Relaxed point defects in Hf2TiO6 (P42/mnm)

Each is one defect in a periodic cell, named by the atoms that it adds and removes. Nearby atoms may have rearranged, and its site needn't be the most stable one. Unless it was free, the lattice is the bulk crystal's, which may come from another functional.

Ti in place of one O atom (Hf16O47Ti9, charge +3, atomic moments summing to 0.9 μB), loosely relaxed in r2SCAN:
72
Lattice="-9.5122 0 0 0 -9.5122 0 -4.7561 -4.7561 9.3998" pbc="T T T"
O -3.345 -8.16 0.001
Ti -9.46 -7.216 0
O -6.15 -6.127 0
O -1.55 -6.101 -0.001
Ti -0.069 -4.538 -0.001
O -8.091 -3.358 0
O -3.302 -3.374 -0.001
O -6.192 -1.415 0.001
O -1.467 -1.379 0.001
Ti -9.42 -0.319 0
Ti -4.797 -0.09 0.001
O -0.756 -8.402 1.393
O -8.702 -5.876 1.402
O -5.654 -8.604 1.506
O -3.906 -5.687 1.525
O -5.627 -3.826 1.504
O -0.876 -3.796 1.535
O -8.579 -0.947 1.535
O -3.887 -0.945 1.508
Hf -2.566 -7.167 1.613
Hf -6.911 -7.052 1.639
Hf -7.103 -2.429 1.604
Hf -2.391 -2.345 1.6
Hf -9.467 -9.428 3.134
Hf -9.523 -4.822 3.137
O -6.251 -10.995 3.209
O -10.982 -10.895 3.163
Hf -4.782 -9.553 3.155
O -3.313 -8.092 3.227
O -7.955 -8.022 3.188
O -11.043 -6.235 3.175
Hf -4.715 -4.694 3.165
O -8.013 -3.371 3.185
O -3.248 -3.273 3.199
O -6.208 -6.137 3.262
Ti -11.853 -11.87 4.679
O -8.546 -10.453 4.661
O -3.816 -10.522 4.702
O -5.702 -8.558 4.744
O -10.435 -8.494 4.676
Ti -7.098 -7.117 4.721
Ti -2.391 -7.133 4.708
O -8.573 -5.766 4.696
O -3.792 -5.699 4.737
O -10.458 -3.805 4.66
O -5.676 -3.737 4.725
Ti -7.146 -2.377 4.692
O -10.964 -10.894 6.139
O -6.287 -10.991 6.226
Hf -9.47 -9.45 6.235
O -3.257 -8.127 6.215
O -8.004 -8.029 6.202
O -11.007 -6.24 6.192
O -6.228 -6.135 6.238
Hf -9.536 -4.799 6.245
O -8.07 -3.336 6.171
O -3.196 -3.269 6.212
Hf -4.765 -9.58 6.265
Hf -4.711 -4.672 6.267
Hf -7.324 -11.927 7.787
Hf -11.667 -11.813 7.761
Hf -11.858 -7.184 7.796
Hf -7.145 -7.098 7.799
O -10.41 -13.361 7.896
O -8.665 -10.445 7.872
O -10.382 -8.579 7.897
O -5.632 -8.551 7.868
O -13.334 -5.701 7.863
O -8.643 -5.7 7.892
O -5.515 -13.157 8.006
O -13.458 -10.629 7.998
Ti -9.462 -9.436 9.399

Ti in place of one O atom (Hf16O47Ti9, charge +5, atomic moments summing to 0.9 μB), loosely relaxed in r2SCAN:
72
Lattice="-9.5122 0 0 0 -9.5122 0 -4.7561 -4.7561 9.3998" pbc="T T T"
O -3.374 -8.028 0.026
O -3.341 -3.313 0.017
O -8.137 -3.237 0.02
O -6.173 -1.356 0.004
O -1.323 -1.376 0.055
Hf -7.246 -7.194 1.324
O -0.87 -8.445 1.351
O -3.786 -0.9 1.399
Hf -2.379 -6.975 1.522
O -8.514 -5.604 1.476
O -3.913 -5.637 1.534
O -5.735 -3.852 1.515
O -0.884 -3.848 1.504
Hf -2.296 -2.395 1.538
Hf -7.167 -2.328 1.546
O -8.378 -10.129 1.887
O -5.825 -8.618 1.877
Hf -4.357 -9.566 3.091
Hf -9.931 -9.279 3.092
O -2.975 -8.149 3.144
Hf -9.453 -4.756 3.098
Hf -4.605 -4.528 3.068
O -6.068 -11.022 3.238
O -11.055 -10.87 3.169
O -8.06 -7.718 3.185
O -10.948 -6.165 3.199
O -8.034 -3.217 3.223
O -3.275 -3.171 3.179
Ti -7.147 -9.419 3.422
O -3.877 -5.756 4.541
O -8.468 -10.169 4.563
O -5.76 -8.556 4.569
O -10.467 -3.743 4.64
Ti -11.823 -11.897 4.734
Ti -11.866 -7.039 4.733
O -8.485 -5.613 4.746
O -5.77 -3.932 4.685
O -3.721 -10.452 4.787
O -10.455 -8.406 4.838
Ti -7.058 -2.596 4.756
Ti -7.288 -7.107 4.934
O -10.882 -10.991 6.137
O -3.251 -3.303 6.147
O -6.237 -10.965 6.157
O -3.352 -7.93 6.167
O -6.174 -6.254 6.242
O -11.052 -6.108 6.198
Hf -4.656 -4.865 6.235
O -8.099 -3.197 6.19
Hf -9.495 -9.497 6.294
Hf -4.764 -9.479 6.264
O -8.072 -7.983 6.327
Hf -9.57 -4.68 6.26
Hf -11.854 -11.813 7.739
O -5.691 -13.369 7.818
Hf -7.16 -11.818 7.833
Hf -11.904 -7.114 7.836
O -10.409 -13.309 7.908
O -8.607 -10.371 7.922
O -13.309 -10.349 7.854
O -10.457 -8.598 7.89
O -5.654 -8.569 7.907
Hf -7.065 -7.089 7.909
O -13.36 -5.63 7.92
O -8.583 -5.603 7.886
O -12.861 -12.833 9.25
Ti -4.849 -14.15 9.258
Ti -9.459 -4.775 9.307
O -10.911 -10.942 9.391
O -6.138 -10.866 9.35
Ti -14.242 -9.471 9.365
Ti -9.555 -9.449 9.379

One interstitial Ti atom (Hf32O96Ti17, charge +4), relaxed in r2SCAN:
145
Lattice="0 9.5122 -9.3998 9.5122 0 -9.3998 -9.5122 0 -9.3998" pbc="T T T"
O -1.421 8.038 -25.026
Ti 2.403 7.136 -23.458
Ti -2.348 7.165 -23.478
O -3.806 8.569 -23.47
O 0.994 8.569 -23.491
Hf -0.027 4.772 -21.956
O 1.456 6.235 -22.004
O -1.456 8.038 -21.995
O 3.298 8.03 -21.994
Hf -4.823 9.502 -21.976
Hf 4.756 9.509 -21.907
Hf -2.361 7.102 -20.372
Hf 2.369 7.132 -20.362
O 0.92 3.904 -20.313
O 3.831 5.647 -20.304
O -0.93 5.655 -20.296
O -3.81 8.644 -20.333
O 0.907 8.606 -20.296
O 5.679 8.598 -20.299
O 1.363 1.565 -18.799
O -1.381 3.318 -18.8
Ti -0.017 4.788 -18.8
O -3.378 6.194 -18.801
O 1.39 6.174 -18.8
O 6.155 6.176 -18.799
O -6.121 7.947 -18.8
O -1.439 8.113 -18.8
O 3.349 8.087 -18.8
Ti -4.387 9.5 -18.803
Ti 4.754 9.503 -18.8
O -8.396 8.747 -17.447
O -0.946 0.869 -17.269
O -3.828 3.857 -17.304
O 0.919 3.905 -17.286
O -5.678 5.606 -17.286
O 3.83 5.646 -17.295
O -0.931 5.655 -17.304
O -3.813 8.644 -17.269
O 0.907 8.606 -17.303
O 5.68 8.598 -17.301
Hf -2.397 2.409 -17.229
Hf 2.407 2.589 -17.164
Hf -7.165 6.924 -17.164
Hf -2.362 7.103 -17.229
Hf 2.37 7.133 -17.238
Hf 7.096 7.09 -17.18
Hf 4.777 4.78 -15.671
Hf 4.757 9.507 -15.692
Hf 0.062 0.012 -15.623
O -3.301 1.472 -15.605
O 1.484 1.509 -15.64
O -6.214 3.277 -15.595
O -1.469 3.274 -15.6
O 3.345 3.29 -15.563
Hf -4.73 4.738 -15.643
Hf -0.029 4.772 -15.643
O -8.104 6.222 -15.563
O -3.29 6.238 -15.6
O 1.456 6.235 -15.595
O 6.209 6.253 -15.572
O -6.242 8.003 -15.64
O -1.458 8.039 -15.605
O 3.299 8.029 -15.606
Hf -4.82 9.5 -15.624
O -0.952 0.943 -14.128
O 3.76 0.943 -14.092
Ti -2.411 2.346 -14.121
Ti 7.103 2.346 -14.079
Ti 2.352 2.376 -14.058
O -8.547 3.793 -14.089
O -3.768 3.79 -14.093
O 0.965 3.794 -14.11
O 5.744 3.791 -14.107
O -5.723 5.718 -14.11
O -0.99 5.721 -14.093
O 3.789 5.719 -14.089
O 8.522 5.721 -14.107
Ti 2.402 7.132 -14.143
Ti -2.348 7.164 -14.122
O -3.806 8.569 -14.128
O 0.993 8.568 -14.111
O -3.337 1.475 -12.573
O 1.456 1.482 -12.594
O 6.21 1.474 -12.595
O -6.166 3.288 -12.635
O -1.455 3.26 -12.628
O 3.298 3.276 -12.605
O 8.043 3.274 -12.6
Hf 4.781 4.739 -12.557
O 1.408 6.225 -12.635
O 6.223 6.237 -12.6
O -3.303 6.252 -12.628
O -1.421 8.037 -12.573
O 3.27 8.006 -12.559
Hf -0.002 0.003 -12.507
Hf -0.021 4.733 -12.53
Hf -4.736 4.779 -12.529
Hf -2.34 2.423 -11.021
Hf 2.385 2.38 -10.962
Hf 7.115 2.41 -10.972
Hf -7.106 2.583 -11.034
Hf 2.348 6.929 -11.035
Hf -2.417 7.089 -11.021
O -0.925 0.914 -10.899
O 3.848 0.906 -10.896
O 8.564 0.869 -10.933
O -3.816 3.869 -10.906
O 0.924 3.865 -10.904
O 5.684 3.857 -10.896
O -0.941 5.643 -10.906
O 3.833 5.607 -10.914
O -5.871 0.763 -10.748
O 1.113 8.749 -10.748
Ti -7.135 0 -9.389
Ti 0 0.008 -9.4
Ti 9.14 0.014 -9.403
O 1.405 1.425 -9.4
O 6.193 1.398 -9.4
O -3.34 1.458 -9.4
O -6.12 3.342 -9.4
O -1.4 3.336 -9.399
O 3.363 3.338 -9.399
Ti -0.037 4.721 -9.4
Ti 4.77 4.723 -9.4
Ti -4.72 4.791 -9.4
O 1.361 6.17 -9.4
O -1.417 8.054 -9.4
O -5.875 0.765 -8.047
O -0.925 0.914 -7.901
O 3.847 0.905 -7.904
O -3.817 3.868 -7.893
O 0.924 3.865 -7.896
O -0.941 5.643 -7.893
Hf -2.341 2.422 -7.78
Hf 2.384 2.379 -7.837
Hf -0.004 0.004 -6.292
Hf -0.023 4.732 -6.27
O -3.337 1.474 -6.227
O 1.455 1.483 -6.206
O -1.455 3.258 -6.172
O -0.952 0.942 -4.67
O 3.761 0.944 -4.71
Ti 2.352 2.377 -4.742
Hf 0.065 0.008 -3.177
O 1.485 1.506 -3.16

One Hf vacancy (Hf31O96Ti16, charge -4), relaxed in r2SCAN:
143
Lattice="0 9.5122 -9.3998 9.5122 0 -9.3998 -9.5122 0 -9.3998" pbc="T T T"
O -1.517 7.994 -24.952
Ti -2.32 7.191 -23.575
O -0.942 5.707 -23.489
Ti 2.342 7.172 -23.498
O -3.804 8.57 -23.489
O 1.091 8.423 -23.322
O 1.519 6.144 -21.956
O -1.463 8.046 -21.994
O 3.371 7.994 -21.956
Hf 0.012 4.759 -21.927
Hf 4.755 9.501 -21.927
Hf -2.39 7.121 -20.41
Hf 2.377 7.135 -20.374
O 0.9 3.833 -20.292
O -0.897 5.676 -20.307
O 3.851 5.664 -20.284
O -3.834 8.614 -20.308
O 0.911 8.604 -20.319
O 5.682 8.615 -20.292
O 3.343 3.342 -18.783
O -1.432 3.391 -18.814
Ti -0.02 4.742 -18.801
Ti -4.754 4.757 -18.78
O -3.334 6.177 -18.799
O 1.414 6.163 -18.795
O 6.172 6.172 -18.783
O -6.119 8.079 -18.814
O -1.408 8.103 -18.806
O 3.351 8.101 -18.796
Ti -4.768 9.493 -18.8
Ti 0.001 0.001 -18.642
O -0.968 0.971 -17.481
O -8.54 8.544 -17.482
O -3.845 3.848 -17.315
O 0.893 3.834 -17.3
O -5.664 5.666 -17.316
O -0.9 5.679 -17.295
O 3.843 5.672 -17.296
O -3.832 8.611 -17.296
O 0.915 8.601 -17.3
O 5.68 8.621 -17.3
Hf -2.343 2.344 -17.206
Hf 2.324 2.323 -17.198
Hf -2.368 7.142 -17.246
Hf 2.373 7.14 -17.238
Hf -7.167 7.169 -17.207
Hf 7.191 7.19 -17.198
Hf 0.002 4.746 -15.669
Hf -4.755 4.757 -15.664
Hf 4.758 4.756 -15.677
O -3.315 1.484 -15.608
O 1.52 1.52 -15.552
O -6.23 3.282 -15.613
O -1.482 3.317 -15.608
O 3.302 3.302 -15.624
O -8.026 6.196 -15.609
O -3.28 6.232 -15.613
O 1.47 6.218 -15.608
O 6.212 6.213 -15.624
O -6.194 8.028 -15.608
O -1.464 8.047 -15.605
O 3.296 8.044 -15.607
Ti 2.324 2.323 -14.175
O 3.807 0.944 -14.089
Ti -2.339 2.341 -14.098
Ti -7.133 2.378 -14.095
O -3.817 3.819 -14.102
O 0.945 3.806 -14.089
O 5.728 3.786 -14.106
O -5.693 5.695 -14.101
O -0.959 5.734 -14.108
O 3.787 5.727 -14.105
Ti -2.376 7.135 -14.095
Ti 2.381 7.134 -14.098
O 0.974 8.541 -14.117
O -3.776 8.552 -14.107
O -1.089 1.09 -13.921
Hf 0.002 0 -12.686
O -3.368 1.52 -12.557
O 1.468 1.466 -12.594
O 6.22 1.473 -12.606
O -6.226 3.284 -12.6
O 3.305 3.303 -12.565
O 8.041 3.294 -12.606
O -1.517 3.369 -12.557
Hf -4.754 4.756 -12.551
O -3.282 6.229 -12.6
O 1.473 6.218 -12.606
O 6.211 6.209 -12.565
O -1.472 8.039 -12.605
O 3.296 8.041 -12.606
Hf -4.752 0.013 -12.527
Hf -0.01 4.754 -12.527
Hf 4.759 4.756 -12.515
O 8.583 0.931 -10.963
Hf -2.375 2.378 -10.973
Hf 2.393 2.392 -11.011
Hf 7.15 2.363 -10.971
Hf 2.366 7.149 -10.972
O 0.933 8.581 -10.964
O -5.678 0.899 -10.892
O -0.907 0.909 -10.919
O 3.838 0.899 -10.908
Hf -7.126 2.385 -10.943
O 0.9 3.837 -10.908
O 5.671 3.844 -10.899
O -3.847 3.85 -10.884
O -0.897 5.68 -10.892
O 3.845 5.669 -10.9
Hf -2.382 7.129 -10.943
Ti 0.001 0.001 -9.478
Ti 4.769 0.02 -9.401
O -8.083 1.429 -9.426
O -3.348 1.413 -9.396
O 1.412 1.411 -9.406
O 6.123 1.434 -9.413
O -1.411 3.35 -9.396
O 3.338 3.336 -9.399
Ti -4.755 4.758 -9.405
Ti 0.022 4.771 -9.4
O 1.435 6.122 -9.414
O -1.426 8.085 -9.425
O -5.677 0.892 -7.9
O -0.911 0.913 -7.901
O 3.835 0.902 -7.894
O -3.839 3.842 -7.896
O 0.903 3.835 -7.896
O -0.89 5.679 -7.9
Hf -2.371 2.373 -7.837
Hf 2.372 2.37 -7.847
Hf -4.764 0.001 -6.269
Hf 0.002 0.001 -6.282
Hf 4.768 0 -6.269
Hf 0.002 4.766 -6.269
O -3.293 1.468 -6.208
O 1.467 1.467 -6.206
O -1.465 3.295 -6.208
O -0.97 0.972 -4.716
O 3.78 0.961 -4.708
Ti -2.375 2.377 -4.699
O 0.963 3.779 -4.707
O 1.475 1.474 -3.204
Hf 0.003 0 -3.09
